Relaxed structures: P63mc BeO(10-10) on Pnma YAlO3(110)

4 cells of BeO(10-10) on 1 of YAlO3(110), with [1-21-3] along [001]; the film is strained by +2.9% and −3.0% in the plane and +0.3% along its normal. The learned potential PET-MAD placed the film on the substrate, for up to three pairs of terminations. DFT then relaxed up to 6 Å on each side of the interface, with the rest of the substrate held and the rest of the film rigid, and the same atoms of each slab alone.

The strained slab of P63mc BeO(10-10) alone (56 Be and 56 O atoms), relaxed in r2SCAN+rVV10:
112
Lattice="5.168 0 0 0 9.0734 0 0 0 28" pbc="T T F"
O 3.667 0.556 6.639
O 2.375 2.825 6.639
O 1.083 5.093 6.639
O 4.959 7.362 6.639
Be 4.947 1.309 6.857
Be 3.655 3.577 6.857
Be 2.363 5.846 6.857
Be 1.071 8.114 6.857
O 1.052 0.535 7.345
Be 2.512 1.397 7.275
O 4.928 2.803 7.345
Be 1.22 3.666 7.275
O 3.636 5.072 7.345
Be 5.096 5.934 7.275
O 2.344 7.34 7.345
Be 3.804 8.203 7.276
O 2.995 1.675 8.941
O 1.703 3.944 8.941
O 0.411 6.212 8.941
O 4.287 8.48 8.941
Be 0.549 0.246 8.975
Be 4.426 2.514 8.976
Be 3.133 4.782 8.976
Be 1.841 7.051 8.975
Be 3.16 0.263 9.706
O 0.408 1.671 9.722
Be 1.869 2.532 9.706
O 4.284 3.94 9.722
Be 0.577 4.8 9.706
O 2.991 6.208 9.722
Be 4.452 7.068 9.706
O 1.699 8.476 9.722
O 3.636 0.539 11.263
Be 5.087 1.388 11.274
O 2.344 2.808 11.263
Be 3.795 3.656 11.274
O 1.052 5.076 11.263
Be 2.502 5.925 11.274
O 4.928 7.345 11.263
Be 1.21 8.193 11.274
O 1.053 0.538 12.066
Be 2.502 1.389 12.055
O 4.929 2.807 12.066
Be 1.21 3.657 12.055
O 3.637 5.075 12.066
Be 5.086 5.926 12.055
O 2.345 7.343 12.066
Be 3.794 8.194 12.055
Be 0.565 0.254 13.611
O 2.99 1.674 13.6
Be 4.441 2.522 13.611
O 1.698 3.942 13.6
Be 3.148 4.791 13.611
O 0.406 6.21 13.6
Be 1.857 7.059 13.611
O 4.282 8.479 13.6
Be 3.148 0.255 14.391
O 0.407 1.673 14.403
Be 1.856 2.523 14.391
O 4.283 3.941 14.403
Be 0.564 4.792 14.391
O 2.991 6.209 14.403
Be 4.44 7.06 14.391
O 1.699 8.478 14.403
O 3.636 0.539 15.936
Be 5.087 1.388 15.947
O 2.344 2.808 15.936
Be 3.795 3.656 15.947
O 1.052 5.076 15.936
Be 2.502 5.925 15.947
O 4.928 7.345 15.936
Be 1.21 8.193 15.947
O 1.053 0.538 16.739
Be 2.502 1.389 16.728
O 4.929 2.807 16.739
Be 1.21 3.657 16.728
O 3.637 5.075 16.739
Be 5.086 5.926 16.728
O 2.345 7.343 16.739
Be 3.794 8.194 16.728
Be 0.575 0.262 18.29
O 2.994 1.673 18.274
Be 4.451 2.531 18.29
O 1.703 3.942 18.274
Be 3.159 4.799 18.29
O 0.41 6.21 18.274
Be 1.867 7.067 18.29
O 4.287 8.478 18.274
Be 3.134 0.246 19.016
Be 1.842 2.514 19.016
Be 0.55 4.783 19.016
Be 4.426 7.051 19.016
O 0.412 1.676 19.056
O 4.288 3.944 19.056
O 2.996 6.213 19.056
O 1.704 8.481 19.056
O 3.639 0.538 20.643
O 2.347 2.807 20.643
O 1.055 5.075 20.643
O 4.931 7.344 20.643
Be 5.099 1.397 20.709
Be 3.807 3.665 20.709
Be 2.515 5.934 20.709
Be 1.223 8.202 20.709
Be 2.364 1.31 21.124
Be 1.072 3.579 21.124
Be 4.948 5.847 21.124
Be 3.656 8.115 21.124
O 1.084 0.555 21.354
O 4.96 2.823 21.354
O 3.668 5.092 21.354
O 2.376 7.36 21.354

The interface (18 Al, 56 Be, 110 O and 18 Y atoms), relaxed in r2SCAN+rVV10:
202
Lattice="5.168 0 0 0 9.0734 0 0 0 50.4" pbc="T T F"
O 2.146 6.541 7.355
O 4.183 4.306 7.593
Y 0.045 6.351 7.565
O 4.309 8.33 7.571
Al 2.788 7.779 8.448
Al 0.048 3.441 8.67
O 1.379 2.341 8.912
Y 0.005 0.426 9.237
O 0.608 4.949 9.441
Y 2.775 4.698 9.475
O 1.109 7.567 9.516
O 2.961 0.229 9.557
O 3.736 6.667 9.55
O 4.057 2.684 9.8
Al 2.515 1.803 10.478
Al 0.07 6.343 10.602
O 1.034 0.924 11.251
O 2.125 3.394 11.421
Y 2.522 8.016 11.427
O 4.142 5.136 11.617
O 1.532 6.013 11.696
O 4.735 7.771 11.737
Y 5.091 3.11 11.886
O 3.626 1.167 11.992
Al 2.582 4.793 12.65
Al 5.161 0.245 12.701
O 1.518 8.413 13.406
Y 0.061 6.433 13.556
O 0.429 1.8 13.69
O 3.65 3.608 13.778
O 1.066 4.398 13.783
O 3.013 6.207 13.871
Y 2.645 1.573 14.005
O 4.102 8.667 14.155
Al 0 3.227 14.857
Al 2.584 7.763 14.857
O 1.066 6.86 15.559
Y 2.523 4.88 15.709
O 2.155 0.247 15.843
O 4.102 2.055 15.93
O 1.518 2.846 15.936
O 4.739 4.654 16.023
Y 5.107 0.02 16.157
O 3.65 7.114 16.307
Al 2.584 1.674 17.009
Al 0 6.211 17.009
O 1.518 5.307 17.711
Y 0.061 3.328 17.861
O 0.429 7.768 17.995
O 3.65 0.502 18.083
O 1.066 1.293 18.088
O 3.013 3.101 18.176
Y 2.645 7.541 18.31
O 4.102 5.562 18.46
Al 0 0.121 19.162
Al 2.584 4.658 19.162
O 1.066 3.755 19.864
Y 2.523 1.775 20.014
O 2.155 6.215 20.148
O 4.102 8.023 20.236
O 1.518 8.814 20.241
O 4.739 1.548 20.328
Y 5.107 5.989 20.462
O 3.65 4.009 20.612
Al 5.166 3.097 21.302
Al 2.582 7.633 21.359
O 1.508 2.171 22.03
Y 0.072 0.233 22.137
O 0.413 4.635 22.314
O 3.643 6.45 22.368
O 1.026 7.279 22.408
Y 2.643 4.426 22.583
O 3.038 9.022 22.574
O 4.089 2.411 22.689
Al 2.656 1.533 23.52
Al 5.106 6.078 23.468
O 1.142 0.639 24.212
O 2.239 3.098 24.407
O 4.008 4.876 24.492
O 1.458 5.769 24.482
Y 2.463 7.741 24.49
Y 5.15 2.902 24.642
O 4.632 7.477 24.703
O 3.838 0.984 25.012
Al 0.014 9.01 25.422
Al 2.354 4.562 25.537
O 0.772 3.985 26.262
O 1.212 8.286 26.492
Y 0.007 6.004 26.56
O 2.956 5.77 26.728
Be 1.217 8.228 28.199
O 3.797 0.631 28.303
Be 2.547 5.929 28.316
O 2.497 2.938 28.352
O 4.995 7.36 28.388
O 1.113 5.228 28.475
Be 5.065 1.394 28.611
Be 3.773 3.667 28.667
O 1.163 0.606 29.017
Be 2.608 1.472 28.952
Be 1.318 3.758 29.03
O 2.418 7.426 29.006
Be 3.856 8.268 29.012
O 5.041 2.878 29.105
O 3.74 5.147 29.159
Be 0.019 6.029 29.26
O 3.098 1.755 30.644
Be 1.961 7.154 30.625
O 4.381 8.562 30.64
Be 0.672 0.306 30.652
Be 4.531 2.591 30.723
O 1.794 4.021 30.676
Be 3.216 4.881 30.712
O 0.513 6.311 30.737
Be 3.257 0.346 31.423
O 0.513 1.738 31.44
Be 1.968 2.603 31.429
O 3.088 6.307 31.449
O 1.807 8.561 31.432
O 4.381 4.021 31.463
Be 0.677 4.874 31.463
Be 4.537 7.17 31.459
O 3.739 0.625 32.99
Be 0.022 1.474 33.002
O 2.447 2.894 32.99
Be 3.898 3.742 33.002
O 1.155 5.162 32.99
Be 2.606 6.011 33.002
O 5.031 7.43 32.99
Be 1.314 8.279 33.002
O 1.156 0.624 33.793
Be 2.606 1.475 33.782
O 5.032 2.893 33.793
Be 1.314 3.743 33.782
O 3.74 5.161 33.793
Be 0.022 6.011 33.782
O 2.448 7.429 33.793
Be 3.898 8.28 33.782
Be 0.668 0.34 35.338
O 3.093 1.759 35.327
Be 4.544 2.608 35.338
O 1.801 4.028 35.327
Be 3.252 4.877 35.338
O 0.509 6.296 35.327
Be 1.96 7.145 35.338
O 4.385 8.565 35.327
Be 3.252 0.341 36.119
O 0.51 1.758 36.13
Be 1.96 2.609 36.119
O 4.386 4.027 36.13
Be 0.668 4.877 36.119
O 3.094 6.295 36.13
Be 4.544 7.146 36.119
O 1.802 8.563 36.13
O 3.739 0.625 37.663
Be 0.022 1.474 37.674
O 2.447 2.894 37.663
Be 3.898 3.742 37.674
O 1.155 5.162 37.663
Be 2.606 6.011 37.674
O 5.031 7.43 37.663
Be 1.314 8.279 37.674
O 1.156 0.624 38.466
Be 2.606 1.475 38.455
O 5.032 2.893 38.466
Be 1.314 3.743 38.455
O 3.74 5.161 38.466
Be 0.022 6.011 38.455
O 2.448 7.429 38.466
Be 3.898 8.28 38.455
Be 0.679 0.348 40.017
O 3.098 1.759 40.001
Be 4.555 2.617 40.017
O 1.806 4.027 40.001
Be 3.263 4.885 40.017
O 0.514 6.296 40.001
Be 1.971 7.153 40.017
O 4.39 8.564 40.001
Be 3.237 0.332 40.744
Be 1.945 2.6 40.744
Be 0.653 4.868 40.744
Be 4.529 7.137 40.744
O 0.515 1.762 40.784
O 4.391 4.03 40.784
O 3.099 6.298 40.784
O 1.807 8.567 40.784
O 3.743 0.624 42.371
Be 0.034 1.483 42.437
O 2.451 2.893 42.371
Be 3.91 3.751 42.437
O 1.159 5.161 42.371
Be 2.618 6.02 42.437
O 5.035 7.429 42.371
Be 1.326 8.288 42.437
Be 2.467 1.396 42.851
Be 1.175 3.664 42.851
Be 5.051 5.933 42.851
Be 3.759 8.201 42.851
O 1.187 0.641 43.081
O 5.063 2.909 43.081
O 3.771 5.178 43.081
O 2.479 7.446 43.081
